Relaxed point defects in Ge3Si (P-4m2)

Each is one defect in a periodic cell, named by the atoms that it adds and removes. Nearby atoms may have rearranged, and its site needn't be the most stable one. Unless it was free, the lattice is the bulk crystal's, which may come from another functional.

One interstitial Si atom (Ge36Si13, charge +1, atomic moments summing to 0.4 μB), loosely relaxed in r2SCAN:
49
Lattice="-3.9667 -7.9333 -5.6037 3.9667 -7.9333 5.6037 -7.9333 3.9667 5.6037" pbc="T T T"
Si -2.036 -9.952 -2.755
Si -5.989 -5.968 -2.773
Si -1.966 -5.862 -2.749
Ge -5.904 -3.957 -1.484
Ge -1.999 -11.978 -1.407
Ge -5.98 -7.942 -1.413
Ge -2.018 -7.944 -1.369
Ge -2.023 -3.909 -1.369
Ge 0.009 -7.952 0.011
Ge -4.017 -7.934 0.04
Ge -4.003 -3.959 0.046
Ge -0.018 -4.022 0.011
Ge -7.872 -3.923 0.006
Ge -0.062 -13.886 1.44
Ge -3.968 -9.932 1.434
Ge -0.007 -9.95 1.397
Ge -0.025 -5.977 1.427
Ge -3.987 -5.947 1.448
Ge -3.995 -1.975 1.45
Ge -7.926 -5.952 1.464
Si -10.029 -3.89 1.487
Ge -0.077 -2.078 1.463
Ge -7.892 -1.884 1.457
Si 1.965 -9.956 2.776
Si -5.954 -9.892 2.801
Si -1.973 -9.907 2.781
Si 1.959 -5.969 2.804
Si -5.949 -5.936 2.846
Si -1.993 -5.945 2.805
Si -5.936 -1.953 2.846
Si -2.04 -1.997 2.845
Ge -5.943 -11.888 4.143
Ge 1.886 -7.966 4.103
Ge -1.974 -7.932 4.143
Ge -5.939 -7.929 4.179
Ge -1.998 -3.981 4.189
Ge -5.95 -3.948 4.181
Ge -5.971 0.014 4.2
Ge -7.93 -7.959 5.593
Ge 3.857 -8.004 5.559
Ge -3.942 -7.895 5.591
Ge -0.028 -7.938 5.62
Ge -3.979 -3.961 5.629
Ge -0.017 -3.981 5.626
Ge -3.994 0.003 5.633
Ge -0.02 -5.961 7.041
Ge -3.973 -5.944 7.04
Ge -3.982 -1.981 7.049
Si -1.996 -5.965 8.419

One interstitial Si atom (Ge36Si13, charge -3, atomic moments summing to 0.4 μB), relaxed in r2SCAN:
49
Lattice="-3.9667 -7.9333 -5.6037 3.9667 -7.9333 5.6037 -7.9333 3.9667 5.6037" pbc="T T T"
Si -5.986 -6.795 -3.357
Ge -1.934 -7.897 -1.546
Ge -1.875 -4.031 -1.508
Ge -1.905 -11.973 -1.424
Ge -5.93 -8.105 -1.391
Ge -5.752 -3.851 -1.438
Ge -3.881 -7.9 -0.068
Ge -3.907 -11.943 0.004
Ge -7.756 -3.945 -0.038
Ge -3.811 -3.86 0.007
Ge 0.028 -12.13 0.101
Ge -7.885 -7.949 0.056
Ge -0.738 0.002 0.558
Ge -3.889 -9.896 1.347
Ge 0.051 -9.926 1.317
Ge -3.893 -5.892 1.349
Ge -7.848 -5.922 1.421
Ge 0.084 -5.93 1.39
Ge 0.017 -2.081 1.54
Ge -7.855 -1.975 1.465
Ge -3.856 -1.945 1.471
Ge -0.495 -13.019 2.513
Si -10.036 -2.027 2.586
Si -1.919 -9.889 2.74
Si -5.817 -9.863 2.764
Si -9.828 -5.989 2.828
Si -1.931 -5.976 2.751
Si -5.835 -5.897 2.77
Si -5.846 -1.927 2.795
Si -1.942 -2.155 2.922
Ge -2.075 -7.956 4.06
Ge 1.902 -8.021 4.13
Ge -5.953 -7.868 4.134
Ge -5.867 -3.919 4.124
Ge -5.811 -11.785 4.185
Ge -1.961 -4.112 4.215
Ge -5.873 0.029 4.18
Ge -0.136 -7.986 5.487
Ge -7.878 -3.924 5.54
Ge -3.968 -7.938 5.598
Ge -3.934 -4.008 5.642
Ge -7.876 0.037 5.594
Si -6.883 -10.467 5.941
Ge -0.103 -6.048 6.96
Ge -3.95 -5.98 7.062
Ge -3.891 -2.013 7.064
Si -5.943 -5.991 8.386
Si -5.889 -2.039 8.418
Si -1.966 -5.901 8.456

Ge in place of one Si atom (Ge37Si11, charge -2), loosely relaxed in r2SCAN:
48
Lattice="-3.9667 -7.9333 -5.6037 3.9667 -7.9333 5.6037 -7.9333 3.9667 5.6037" pbc="T T T"
Si -5.957 -5.948 -2.81
Ge -2.862 -5.939 -2.157
Ge -1.983 -11.904 -1.448
Ge -1.945 -8.04 -1.406
Ge -5.921 -7.935 -1.438
Ge -5.94 -3.98 -1.424
Ge -1.954 -3.835 -1.379
Ge -3.964 -11.905 0.024
Ge -3.947 -7.975 0.026
Ge -3.959 -3.915 0.035
Ge 0.02 -3.924 0.038
Ge -7.909 -3.912 0.058
Ge -0.09 -13.881 1.33
Ge -0.003 -9.931 1.441
Ge -7.905 -5.958 1.396
Ge -3.943 -5.949 1.401
Ge -0.005 -5.947 1.427
Ge -4.004 -9.943 1.475
Ge -4.024 -1.953 1.485
Ge -0.009 -1.955 1.457
Ge -8.215 -1.981 1.606
Si -1.993 -9.931 2.821
Si -9.89 -5.982 2.782
Si -5.924 -5.958 2.799
Si -1.984 -5.959 2.813
Si 1.974 -5.947 2.812
Si -6.054 -1.964 2.78
Si -1.998 -1.969 2.823
Si -5.975 -9.944 2.852
Ge 1.967 -7.932 4.147
Ge -5.943 -3.95 4.143
Ge -5.929 -11.935 4.196
Ge -5.913 -7.932 4.171
Ge -1.986 -7.938 4.172
Ge -1.967 -3.958 4.163
Ge -5.958 -0.007 4.168
Ge -7.922 -7.92 5.567
Ge -0.007 -7.932 5.619
Ge -7.904 -3.985 5.626
Ge -3.961 -3.959 5.59
Ge -3.951 -0.01 5.589
Ge -3.945 -7.998 5.655
Ge -3.963 -5.953 6.993
Ge -0.019 -5.958 7.043
Ge -3.969 -1.984 7.04
Si -2.005 -5.955 8.4
Si -5.933 -5.917 8.388
Ge -3.977 -3.984 11.18

One interstitial Ge atom (Ge73Si24, charge +2), relaxed in r2SCAN:
97
Lattice="7.9333 0 -11.2073 3.9667 11.9 -5.6037 7.9333 3.9667 11.2073" pbc="T T T"
Ge 9.914 7.927 -12.642
Ge 9.913 11.902 -12.638
Ge 13.882 11.902 -12.558
Ge 11.887 7.93 -11.212
Ge 11.868 11.904 -11.182
Ge 7.876 2.059 -9.778
Ge 7.934 5.97 -9.779
Ge 11.907 5.97 -9.767
Ge 7.941 9.927 -9.79
Ge 11.92 9.906 -9.782
Ge 15.863 13.894 -9.786
Si 9.92 5.968 -8.426
Si 9.93 9.888 -8.448
Si 13.895 9.912 -8.413
Si 9.916 2.062 -8.348
Ge 5.952 7.922 -7.053
Ge 5.959 11.902 -7.115
Ge 10.052 11.9 -7.138
Ge 5.946 3.977 -7.034
Ge 9.925 4.05 -6.99
Ge 9.928 7.943 -7.046
Ge 13.892 7.937 -7.042
Ge 13.907 11.901 -7.049
Ge 8.085 11.902 -5.697
Ge 7.924 3.975 -5.609
Ge 11.927 3.978 -5.602
Ge 7.935 7.896 -5.638
Ge 11.906 7.942 -5.625
Ge 11.943 11.904 -5.603
Ge 15.878 11.898 -5.613
Ge 5.958 11.898 -4.253
Ge 3.974 1.99 -4.188
Ge 7.951 2.012 -4.175
Ge 3.969 5.949 -4.169
Ge 7.936 5.95 -4.165
Ge 11.891 5.975 -4.187
Ge 3.918 9.86 -4.174
Ge 7.999 9.857 -4.179
Ge 11.921 9.921 -4.187
Ge 15.874 9.922 -4.18
Ge 11.917 13.894 -4.18
Ge 15.861 13.885 -4.182
Si 5.96 2.009 -2.839
Si 9.926 1.984 -2.807
Si 5.951 5.922 -2.818
Si 9.921 5.949 -2.809
Si 13.876 5.978 -2.837
Si 9.961 9.91 -2.791
Si 13.894 9.925 -2.819
Si 9.955 13.885 -2.789
Si 13.889 13.884 -2.807
Si 17.821 13.88 -2.788
Si 5.957 9.835 -2.749
Ge 13.758 3.972 -1.528
Ge 1.985 3.977 -1.442
Ge 5.962 3.96 -1.436
Ge 9.903 3.972 -1.442
Ge 5.961 7.851 -1.381
Ge 9.931 7.926 -1.431
Ge 13.875 7.948 -1.448
Ge 9.929 11.901 -1.436
Ge 13.887 11.905 -1.443
Ge 15.732 3.973 -0.089
Ge 3.968 4.008 -0.027
Ge 7.933 3.971 -0.005
Ge 11.866 3.97 0.004
Ge 7.961 7.926 0.006
Ge 11.91 7.936 -0.002
Ge 15.863 7.976 -0.038
Ge 7.97 11.895 0.013
Ge 11.91 11.893 -0.012
Ge 15.864 11.905 -0.013
Ge 4.024 2.054 1.432
Ge 7.94 5.951 1.434
Ge 11.892 5.96 1.43
Ge 7.942 9.913 1.434
Ge 11.904 9.923 1.427
Ge 11.899 13.887 1.411
Si 9.918 5.948 2.799
Si 5.959 5.955 2.794
Si 13.849 5.951 2.818
Si 9.926 9.907 2.792
Si 13.885 9.904 2.785
Si 9.916 13.855 2.768
Si 13.885 13.85 2.77
Ge 5.963 3.98 4.167
Ge 9.92 3.97 4.164
Ge 9.921 7.935 4.166
Ge 9.912 11.895 4.159
Ge 7.943 3.97 5.594
Ge 11.895 3.969 5.593
Ge 7.94 7.942 5.59
Ge 11.898 7.936 5.595
Ge 11.904 11.866 5.57
Ge 7.93 5.962 7.019
Si 9.919 5.98 8.373
Si 9.918 9.918 8.392

One interstitial Si atom (Ge72Si25, charge +2), relaxed in r2SCAN:
97
Lattice="7.9333 0 -11.2073 3.9667 11.9 -5.6037 7.9333 3.9667 11.2073" pbc="T T T"
Ge 9.916 7.929 -12.643
Ge 9.914 11.904 -12.637
Ge 13.885 11.903 -12.566
Ge 11.891 7.936 -11.216
Ge 11.871 11.907 -11.183
Ge 7.882 2.054 -9.779
Ge 7.935 5.972 -9.781
Ge 11.909 5.974 -9.77
Ge 7.942 9.931 -9.79
Ge 11.92 9.909 -9.781
Ge 15.865 13.898 -9.785
Si 9.918 2.028 -8.374
Si 9.921 5.965 -8.429
Si 9.929 9.893 -8.446
Si 13.896 9.914 -8.413
Ge 5.953 7.922 -7.054
Ge 5.96 11.903 -7.104
Ge 10.031 11.904 -7.127
Ge 13.903 11.905 -7.05
Ge 5.948 3.979 -7.035
Ge 9.924 4.031 -7.008
Ge 9.928 7.943 -7.048
Ge 13.893 7.938 -7.043
Ge 8.054 11.905 -5.677
Ge 7.929 3.974 -5.612
Ge 11.921 3.977 -5.607
Ge 7.936 7.9 -5.638
Ge 11.907 7.943 -5.626
Ge 11.936 11.906 -5.606
Ge 15.875 11.902 -5.615
Si 5.958 11.904 -4.251
Ge 3.974 1.993 -4.188
Ge 7.949 2.014 -4.173
Ge 3.97 5.951 -4.171
Ge 7.937 5.951 -4.167
Ge 11.892 5.974 -4.189
Ge 3.925 9.868 -4.175
Ge 7.993 9.868 -4.182
Ge 11.92 9.924 -4.189
Ge 15.874 9.925 -4.182
Ge 11.916 13.897 -4.182
Ge 15.862 13.888 -4.183
Si 5.958 2.012 -2.837
Si 9.926 1.988 -2.807
Si 5.952 5.931 -2.819
Si 9.922 5.951 -2.812
Si 13.878 5.977 -2.837
Si 5.958 9.872 -2.776
Si 9.959 9.915 -2.793
Si 13.894 9.928 -2.82
Si 9.955 13.885 -2.791
Si 13.889 13.886 -2.808
Si 17.823 13.883 -2.789
Ge 13.777 3.976 -1.517
Ge 1.987 3.981 -1.444
Ge 5.964 3.967 -1.438
Ge 9.907 3.975 -1.443
Ge 5.961 7.876 -1.397
Ge 9.931 7.93 -1.435
Ge 13.876 7.949 -1.449
Ge 9.933 11.904 -1.434
Ge 13.888 11.907 -1.444
Ge 15.765 3.974 -0.067
Ge 3.97 4.009 -0.027
Ge 7.935 3.974 -0.007
Ge 11.873 3.973 0.003
Ge 7.958 7.933 -0.002
Ge 11.91 7.94 -0.005
Ge 15.865 7.976 -0.038
Ge 7.972 11.898 0.012
Ge 11.915 11.897 -0.011
Ge 15.865 11.908 -0.014
Ge 4.02 2.05 1.43
Ge 7.939 5.957 1.428
Ge 11.894 5.963 1.427
Ge 7.943 9.916 1.433
Ge 11.905 9.925 1.426
Ge 11.9 13.891 1.413
Si 5.96 5.956 2.792
Si 9.918 5.951 2.794
Si 13.85 5.952 2.817
Si 9.927 9.909 2.791
Si 13.887 9.905 2.783
Si 9.918 13.861 2.772
Si 13.886 13.852 2.773
Ge 5.96 3.982 4.167
Ge 9.92 3.973 4.161
Ge 9.923 7.936 4.164
Ge 9.912 11.898 4.157
Ge 7.944 3.971 5.591
Ge 11.895 3.972 5.592
Ge 7.942 7.944 5.589
Ge 11.899 7.938 5.593
Ge 11.905 11.869 5.569
Ge 7.931 5.962 7.018
Si 9.919 5.981 8.375
Si 9.918 9.921 8.389
